Relaxed structures from a DFT study of the hcp Ru(0001) / 7 atomic planes of N-terminated rock-salt TiN(111) / fcc Rh(111) junction

They can include metastable forms and reference structures, such as a clean host or a free molecule. Learned potentials proposed many of the starting structures, and made any amorphous part.

The stack (N28Rh45Ru44Ti21), relaxed in r2SCAN under constraints:
138
Lattice="8.0311 0 0 -4.0156 6.9551 0 0 0 41" pbc="T T F"
Ru 0 1.546 6.5
Ru 2.677 1.546 6.5
Ru 5.354 1.546 6.5
Ru -1.339 3.864 6.5
Ru 1.339 3.864 6.5
Ru 4.016 3.864 6.5
Ru -2.677 6.182 6.5
Ru 0 6.182 6.5
Ru 2.677 6.182 6.5
Ru 0 0 8.643
Ru 2.677 0 8.643
Ru 5.354 0 8.643
Ru -1.339 2.318 8.643
Ru 1.339 2.318 8.643
Ru 4.016 2.318 8.643
Ru -2.677 4.637 8.643
Ru 0 4.637 8.643
Ru 2.677 4.637 8.643
Ru 2.677 1.547 10.813
Ru 5.354 1.548 10.764
Ru 0.003 1.552 10.783
Ru -1.339 3.874 10.782
Ru 1.342 3.868 10.788
Ru 4.019 3.858 10.779
Ru -2.682 6.184 10.773
Ru -0.006 6.193 10.771
Ru 2.675 6.182 10.777
Ru -0.002 0.011 12.924
Ru 5.345 0.006 12.892
Ru 1.362 2.317 12.931
Ru -1.339 2.353 12.914
Ru -0.003 4.633 12.928
Ru 2.703 4.617 12.939
Ru 5.352 4.633 12.921
Ru 2.647 0.019 12.954
Ru 3.996 2.307 12.954
Ru 0.031 1.511 14.997
Ru 5.444 1.551 14.968
Ru 1.311 3.887 15.007
Ru 2.626 6.153 14.976
Ru -0.006 6.26 14.963
Ru 3.995 3.838 15.102
Ru -1.288 3.871 15.111
Ru -2.744 6.16 15.062
N -2.662 4.722 16.59
N 0.805 0.757 16.725
N 3.068 2.877 16.733
N 0.139 3.815 16.753
N -0.382 6.76 16.85
N 5.897 1.813 16.892
N 2.508 5.821 16.927
Ti 1.365 2.474 17.613
Ti 4.161 1.48 17.712
Ti 7.068 0.51 17.787
Ti 3.643 4.461 17.818
Ti 0.773 5.457 17.784
Ti -2.103 6.476 17.834
Ti -1.523 3.446 17.887
N 5.348 0.162 19.119
N 2.48 1.155 19.058
N -0.372 2.141 19.077
N 4.786 3.151 19.092
N 1.905 4.13 19.076
N -0.964 5.129 19.104
N 4.224 6.115 19.102
Ti 3.054 2.785 20.217
Ti 0.735 0.863 20.259
Ti 5.871 1.805 20.291
Ti 0.189 3.796 20.289
Ti -2.663 4.822 20.337
Ti 2.534 5.787 20.293
Ti -0.363 6.737 20.313
N 7.074 0.489 21.454
N 4.194 1.493 21.467
N 1.352 2.474 21.455
N -1.522 3.477 21.489
N 3.622 4.453 21.464
N 0.756 5.458 21.494
N -2.098 6.443 21.493
Ti 5.369 0.129 22.833
Ti 2.51 1.17 22.751
Ti -0.423 2.147 22.829
Ti 4.746 3.155 22.77
Ti 1.91 4.109 22.753
Ti 4.229 6.152 22.851
Ti -0.956 5.123 22.952
N 0.771 0.87 23.676
N 5.885 1.802 23.68
N 2.517 5.76 23.684
N 0.219 3.762 23.783
N -2.726 4.786 23.8
N -0.365 6.828 23.796
N 3.052 2.807 23.855
Rh 3.069 1.243 25.528
Rh 1.748 3.596 25.54
Rh 4.448 3.581 25.55
Rh 0.426 1.215 25.606
Rh 5.789 1.304 25.606
Rh -0.844 3.578 25.565
Rh -2.312 5.83 25.573
Rh 3.03 5.904 25.604
Rh 0.367 5.97 25.572
Rh -0.92 2.038 27.781
Rh 1.754 2.035 27.768
Rh 4.419 2.045 27.769
Rh -2.266 4.329 27.76
Rh 3.081 4.349 27.773
Rh 0.431 4.368 27.756
Rh -3.614 6.664 27.782
Rh -0.953 6.686 27.757
Rh 1.741 6.684 27.783
Rh 1.758 0.489 29.972
Rh 4.425 0.492 29.977
Rh 7.101 0.49 29.975
Rh 0.409 2.808 29.975
Rh 3.086 2.809 29.976
Rh 5.76 2.819 29.972
Rh -0.932 5.129 29.973
Rh 1.738 5.12 29.972
Rh 4.421 5.128 29.977
Rh 0.409 1.265 32.151
Rh 3.086 1.265 32.151
Rh 5.763 1.265 32.151
Rh -0.93 3.584 32.151
Rh 1.747 3.584 32.151
Rh 4.424 3.584 32.151
Rh -2.268 5.902 32.151
Rh 0.409 5.902 32.151
Rh 3.086 5.902 32.151
Rh -0.93 2.038 34.35
Rh 1.747 2.038 34.35
Rh 4.424 2.038 34.35
Rh -2.268 4.356 34.35
Rh 0.409 4.356 34.35
Rh 3.086 4.356 34.35
Rh -3.607 6.675 34.35
Rh -0.93 6.675 34.35
Rh 1.747 6.675 34.35

One of the parted halves (Ru45), relaxed in r2SCAN with the first 18 atoms held:
45
Lattice="8.0311 0 0 -4.0156 6.9551 0 0 0 41" pbc="T T F"
Ru 0 1.546 6.5
Ru 2.677 1.546 6.5
Ru 5.354 1.546 6.5
Ru -1.339 3.864 6.5
Ru 1.339 3.864 6.5
Ru 4.016 3.864 6.5
Ru -2.677 6.182 6.5
Ru 0 6.182 6.5
Ru 2.677 6.182 6.5
Ru 0 0 8.643
Ru 2.677 0 8.643
Ru 5.354 0 8.643
Ru -1.339 2.318 8.643
Ru 1.339 2.318 8.643
Ru 4.016 2.318 8.643
Ru -2.677 4.637 8.643
Ru 0 4.637 8.643
Ru 2.677 4.637 8.643
Ru 0 1.551 10.784
Ru 2.677 1.551 10.784
Ru 5.354 1.551 10.784
Ru -1.339 3.869 10.784
Ru 1.338 3.869 10.784
Ru 4.015 3.869 10.784
Ru -2.677 6.188 10.784
Ru 0 6.188 10.784
Ru 2.677 6.188 10.784
Ru 0 0.001 12.942
Ru 2.677 0.001 12.942
Ru 5.354 0.001 12.942
Ru -1.339 2.319 12.942
Ru 1.338 2.319 12.942
Ru 4.015 2.319 12.943
Ru -2.677 4.637 12.942
Ru 0 4.637 12.942
Ru 2.677 4.637 12.942
Ru 0 1.548 15.008
Ru 2.677 1.548 15.009
Ru 5.353 1.548 15.009
Ru -1.339 3.866 15.009
Ru 1.338 3.866 15.009
Ru 4.015 3.866 15.009
Ru -2.678 6.184 15.008
Ru 0 6.185 15.009
Ru 2.677 6.184 15.009

One of the parted halves (N28Rh45Ti21), relaxed in r2SCAN with the first 18 atoms held:
94
Lattice="8.0311 0 0 -4.0156 6.9551 0 0 0 41" pbc="T T F"
Rh -0.581 1.443 32.173
Rh 2.096 1.443 32.173
Rh 4.773 1.443 32.173
Rh -1.919 3.761 32.173
Rh 0.758 3.761 32.173
Rh 3.435 3.761 32.173
Rh -3.258 6.079 32.173
Rh -0.581 6.079 32.173
Rh 2.096 6.079 32.173
Rh 0.758 2.215 34.372
Rh 3.435 2.215 34.372
Rh 6.112 2.215 34.372
Rh -0.581 4.534 34.372
Rh 2.096 4.534 34.372
Rh 4.773 4.534 34.372
Rh -1.919 6.852 34.372
Rh 0.758 6.852 34.372
Rh 3.435 6.852 34.372
N 6.692 0.79 16.865
N 3.821 1.782 16.869
N 0.957 2.774 16.869
N -1.913 3.769 16.864
N 3.25 4.762 16.865
N 0.381 5.757 16.865
N -2.486 6.752 16.869
Ti 4.97 0.459 17.589
Ti 2.103 1.451 17.607
Ti -0.765 2.446 17.593
Ti 4.398 3.437 17.593
Ti 1.528 4.431 17.588
Ti -1.341 5.425 17.593
Ti 3.825 6.419 17.589
N 3.25 0.128 19.137
N 0.383 1.118 19.137
N 5.548 2.116 19.135
N 2.674 3.106 19.138
N -0.196 4.102 19.135
N 4.972 5.089 19.135
N 2.103 6.088 19.133
Ti 6.707 0.789 20.225
Ti -1.913 3.769 20.235
Ti 3.244 4.748 20.224
Ti 0.372 5.768 20.225
Ti 3.832 1.768 20.266
Ti 0.962 2.788 20.266
Ti -2.502 6.749 20.267
N 4.972 0.461 21.441
N -0.766 2.435 21.437
N 4.389 3.443 21.438
N 1.524 4.431 21.441
N -1.331 5.429 21.438
N 3.826 6.414 21.441
N 2.102 1.45 21.465
Ti 2.102 6.088 22.737
Ti 3.231 0.114 22.83
Ti 0.38 1.143 22.831
Ti 5.567 2.093 22.801
Ti 2.696 3.097 22.829
Ti -0.186 4.131 22.802
Ti 4.941 5.085 22.801
N -1.914 3.769 23.643
N 6.703 0.767 23.739
N 3.865 1.762 23.719
N 0.952 2.822 23.718
N 3.225 4.763 23.742
N 0.394 5.777 23.742
N -2.525 6.724 23.72
Rh -0.64 1.383 25.557
Rh 4.693 1.508 25.571
Rh 0.745 3.66 25.572
Rh -1.917 3.761 25.627
Rh 3.414 3.844 25.557
Rh -3.16 6.118 25.569
Rh -0.498 6.059 25.556
Rh 2.096 1.442 25.699
Rh 2.097 6.079 25.655
Rh 0.734 2.196 27.801
Rh 3.431 2.247 27.8
Rh 6.104 2.217 27.787
Rh -0.575 4.528 27.787
Rh 2.075 4.534 27.796
Rh 4.78 4.543 27.787
Rh -1.891 6.842 27.801
Rh 3.447 6.834 27.795
Rh 0.769 6.872 27.794
Rh 0.754 0.675 30.003
Rh 3.432 0.664 30.001
Rh 6.108 0.668 29.995
Rh -0.577 2.989 29.994
Rh 2.103 2.988 30.003
Rh 4.772 2.985 29.994
Rh -1.921 5.309 29.994
Rh 0.762 5.304 29.995
Rh 3.436 5.311 29.995

One of the parted halves (N28Ru45Ti21), relaxed in r2SCAN with the first 18 atoms held:
94
Lattice="8.0311 0 0 -4.0156 6.9551 0 0 0 41" pbc="T T F"
Ru 0 1.546 6.5
Ru 2.677 1.546 6.5
Ru 5.354 1.546 6.5
Ru -1.339 3.864 6.5
Ru 1.339 3.864 6.5
Ru 4.016 3.864 6.5
Ru -2.677 6.182 6.5
Ru 0 6.182 6.5
Ru 2.677 6.182 6.5
Ru 0 0 8.643
Ru 2.677 0 8.643
Ru 5.354 0 8.643
Ru -1.339 2.318 8.643
Ru 1.339 2.318 8.643
Ru 4.016 2.318 8.643
Ru -2.677 4.637 8.643
Ru 0 4.637 8.643
Ru 2.677 4.637 8.643
Ru 0.001 1.549 10.79
Ru 2.679 1.547 10.771
Ru 5.354 1.549 10.789
Ru -1.339 3.869 10.79
Ru 1.345 3.865 10.783
Ru 4.015 3.874 10.782
Ru -2.676 6.189 10.771
Ru -0.002 6.185 10.771
Ru 2.672 6.182 10.783
Ru 2.677 0.003 12.902
Ru -1.338 2.322 12.933
Ru 1.345 2.323 12.942
Ru 4.015 2.349 12.941
Ru -2.681 4.644 12.941
Ru 0.026 4.627 12.942
Ru 2.677 4.64 12.932
Ru 3.992 6.943 12.942
Ru 1.337 6.954 12.942
Ru 2.737 1.527 14.99
Ru 5.379 1.507 15.003
Ru 0.024 1.592 15.002
Ru -1.388 3.868 15.002
Ru -0.048 6.143 14.991
Ru -2.687 6.248 14.991
Ru 1.322 3.824 15.122
Ru 4.062 3.871 15.12
Ru 2.652 6.224 15.12
N 2.679 4.64 16.565
N 6.128 0.603 16.772
N 0.432 2.692 16.772
N 5.486 3.67 16.771
N 3.208 1.677 16.928
N -0.151 5.662 16.929
N -3.053 6.579 16.928
Ti -1.338 2.32 17.651
Ti 4.382 0.366 17.803
Ti 1.51 1.296 17.8
Ti -1.874 5.299 17.802
Ti 3.831 3.306 17.889
Ti 0.946 4.307 17.889
Ti 3.256 6.304 17.889
N -0.198 1.009 19.098
N 4.987 1.989 19.098
N 2.115 2.994 19.138
N -0.772 3.965 19.098
N 4.384 4.974 19.139
N 1.535 5.95 19.139
N 2.678 0.003 19.154
Ti 6.103 0.693 20.298
Ti 0.368 2.624 20.298
Ti 5.579 3.647 20.298
Ti 3.208 1.677 20.362
Ti 2.678 4.64 20.399
Ti -0.153 5.663 20.363
Ti -3.052 6.58 20.362
N -1.338 2.321 21.442
N 3.821 3.308 21.448
N 0.953 4.314 21.447
N 3.259 6.295 21.448
N 4.395 0.336 21.452
N 1.529 1.323 21.452
N -1.908 5.303 21.452
Ti 2.677 0.001 22.999
Ti -0.192 0.996 22.978
Ti 4.972 1.988 22.978
Ti 2.1 2.979 23.003
Ti -0.766 3.975 22.978
Ti 4.402 4.968 23.003
Ti 1.528 5.967 23.003
N 6.119 0.668 23.713
N 3.253 1.658 23.721
N 0.378 2.65 23.713
N 5.548 3.642 23.713
N 2.677 4.638 23.721
N -0.192 5.629 23.721
N -3.062 6.628 23.721

One of the parted halves (Rh45), relaxed in r2SCAN with the first 18 atoms held:
45
Lattice="8.0311 0 0 -4.0156 6.9551 0 0 0 41" pbc="T T F"
Rh -0.581 1.443 32.173
Rh 2.096 1.443 32.173
Rh 4.773 1.443 32.173
Rh -1.919 3.761 32.173
Rh 0.758 3.761 32.173
Rh 3.435 3.761 32.173
Rh -3.258 6.079 32.173
Rh -0.581 6.079 32.173
Rh 2.096 6.079 32.173
Rh 0.758 2.215 34.372
Rh 3.435 2.215 34.372
Rh 6.112 2.215 34.372
Rh -0.581 4.534 34.372
Rh 2.096 4.534 34.372
Rh 4.773 4.534 34.372
Rh -1.919 6.852 34.372
Rh 0.758 6.852 34.372
Rh 3.435 6.852 34.372
Rh -0.579 1.446 25.631
Rh 2.096 1.447 25.631
Rh 4.773 1.445 25.632
Rh -1.919 3.766 25.631
Rh 0.757 3.762 25.631
Rh 3.437 3.764 25.631
Rh -3.258 6.082 25.631
Rh -0.579 6.083 25.631
Rh 2.095 6.085 25.631
Rh 0.757 2.217 27.788
Rh 3.435 2.217 27.788
Rh 6.112 2.216 27.788
Rh -0.581 4.535 27.788
Rh 2.097 4.535 27.788
Rh 4.773 4.535 27.787
Rh -1.919 6.853 27.788
Rh 0.758 6.854 27.788
Rh 3.435 6.854 27.788
Rh 0.757 0.671 29.983
Rh 3.435 0.67 29.983
Rh 6.112 0.67 29.983
Rh -0.581 2.989 29.983
Rh 2.096 2.989 29.984
Rh 4.773 2.989 29.983
Rh -1.92 5.307 29.983
Rh 0.758 5.308 29.983
Rh 3.435 5.308 29.984
